Relaxed point defects in NbTa2B6 (P6/mmm)

Each is one defect in a periodic cell, named by the atoms that it adds and removes. Nearby atoms may have rearranged, and its site needn't be the most stable one. Unless it was free, the lattice is the bulk crystal's, which may come from another functional.

One interstitial H atom (B36HNb6Ta12), relaxed in r2SCAN with the lattice free:
55
Lattice="2.6812 -4.6439 13.3115 -0.0004 0.0007 -19.967 5.3617 -0.0013 26.6227" pbc="T T T"
Nb 0.004 -0.002 -16.64
B 0.897 -1.55 -14.976
Nb 0.002 0.001 -13.304
B 0.898 -1.551 -11.646
B 0.897 -1.549 -8.39
B 1.794 -3.103 -8.345
H 0.893 -1.542 -6.896
B 1.785 -3.088 -4.986
B 1.791 -0.002 -4.984
B 0.897 -1.549 -4.913
Ta 2.684 -1.547 -3.317
B 1.788 -3.092 -1.665
B 3.574 -3.095 -1.667
B 0.898 -1.55 -1.655
Ta 2.686 -1.547 -0.001
B 1.786 -3.09 1.658
B 3.578 -3.09 1.667
B 0.897 -1.55 1.663
B 1.792 -0.001 1.658
B 3.571 -0.001 1.668
Nb 2.681 -4.639 3.311
Ta 2.679 -1.547 3.329
B 4.481 -4.63 4.967
B 1.786 -3.09 4.986
B 3.578 -3.087 4.987
B 4.467 -1.551 4.993
B 1.792 -0.001 4.987
B 3.571 -0.004 4.987
Nb 2.664 -4.61 6.66
Ta 2.683 -1.548 6.659
B 1.787 -3.091 8.322
B 3.58 -3.091 8.324
B 4.47 -1.551 8.314
B 1.793 0 8.323
Nb 2.682 -4.641 9.997
Ta 5.366 -3.092 9.984
Ta 2.688 -1.547 9.971
B 4.475 -4.643 11.649
B 6.25 -4.64 11.643
B 3.583 -3.093 11.643
B 4.47 -1.551 11.642
Nb 2.681 -4.64 13.309
Ta 5.364 -3.096 13.315
Ta 2.723 -1.548 13.316
B 3.578 -3.094 14.98
B 4.469 -1.552 14.979
Ta 5.361 -3.099 16.627
B 4.454 -1.551 18.278
Ta 5.344 -3.13 19.971
B 6.255 -4.644 21.635
B 4.472 -1.551 21.639
Ta 5.363 -3.097 23.306
B 6.259 -4.642 24.955
Ta 5.363 -3.099 26.621
B 6.253 -4.642 28.29
